Relaxed point defects in NaSr7Ge8O24 (Pm-3m)

Each is one defect in a periodic cell, named by the atoms that it adds and removes. Nearby atoms may have rearranged, and its site needn't be the most stable one. Unless it was free, the lattice is the bulk crystal's, which may come from another functional.

One O vacancy (Ge16Na2O47Sr14), relaxed in r2SCAN:
79
Lattice="7.5888 7.5888 0 7.5888 0 7.5888 -15.1776 -15.1776 -15.1776" pbc="T T T"
O -7.592 -9.414 -13.231
O -5.669 -5.695 -11.462
Sr -7.584 -11.362 -11.362
Sr -3.794 -7.633 -11.321
O -3.794 -5.723 -9.574
Ge -9.466 -9.467 -9.467
O -7.591 -9.535 -9.535
Ge -5.715 -9.465 -9.465
O -5.723 -7.579 -9.497
O -1.922 -3.8 -9.495
O -7.592 -13.231 -9.414
O -3.794 -9.449 -9.449
Ge -5.695 -5.705 -9.437
Ge -1.894 -5.705 -9.437
Sr -3.794 -11.321 -7.633
O -5.723 -9.497 -7.579
Na -7.527 -7.648 -7.648
Sr -3.794 -7.592 -7.592
O -5.552 -5.661 -7.582
O -2.037 -5.661 -7.582
Sr -0.02 -3.758 -7.605
O -1.874 -1.904 -7.584
O -0.093 -5.816 -5.816
O -5.669 -11.462 -5.695
O -3.794 -9.574 -5.723
Ge -5.695 -9.437 -5.705
Ge -1.894 -9.437 -5.705
O -5.552 -7.582 -5.661
O -2.037 -7.582 -5.661
Ge -5.65 -5.702 -5.702
Ge -1.939 -5.702 -5.702
Ge 1.654 -5.733 -5.733
O -1.808 -3.79 -5.684
O -3.794 -5.584 -5.584
O 0.003 -1.825 -5.643
O -1.922 -9.495 -3.8
Sr -0.02 -7.605 -3.758
O -1.808 -5.684 -3.79
Sr -0.005 -3.773 -3.773
Sr 3.794 -3.751 -3.751
O 1.922 -1.906 -3.8
Sr 0.02 -0.016 -3.758
Sr 3.794 -0.001 -3.778
O 3.794 1.873 -1.979
O -1.874 -7.584 -1.904
O 1.922 -3.8 -1.906
Ge -1.874 -1.876 -1.876
O 0.002 -1.946 -1.946
Ge 1.877 -1.878 -1.878
O 3.794 -1.879 -1.879
O 1.874 0.005 -1.904
Ge 1.89 1.885 -1.889
Ge 5.698 1.885 -1.889
O 5.667 3.795 -1.884
O 0.003 -5.643 -1.825
Sr 3.794 -0.055 -0.055
Sr 0.02 -3.758 -0.016
Sr 3.794 -3.778 -0.001
O 1.874 -1.904 0.005
O 5.723 5.681 0.01
O 2.103 1.913 0.062
O 5.486 1.913 0.062
O 7.682 1.772 1.772
O 3.794 -1.979 1.873
Ge 1.89 -1.889 1.885
Ge 5.698 -1.889 1.885
O 2.103 0.062 1.913
O 5.486 0.062 1.913
Ge 5.935 1.856 1.856
O 5.669 3.716 1.894
O 9.396 3.798 1.905
O 5.669 1.894 3.716
O 5.667 -1.884 3.795
O 9.396 1.905 3.798
Sr 11.383 3.813 3.813
O 9.51 5.704 3.795
O 5.723 0.01 5.681
O 9.51 3.795 5.704
Na 15.115 7.53 7.53
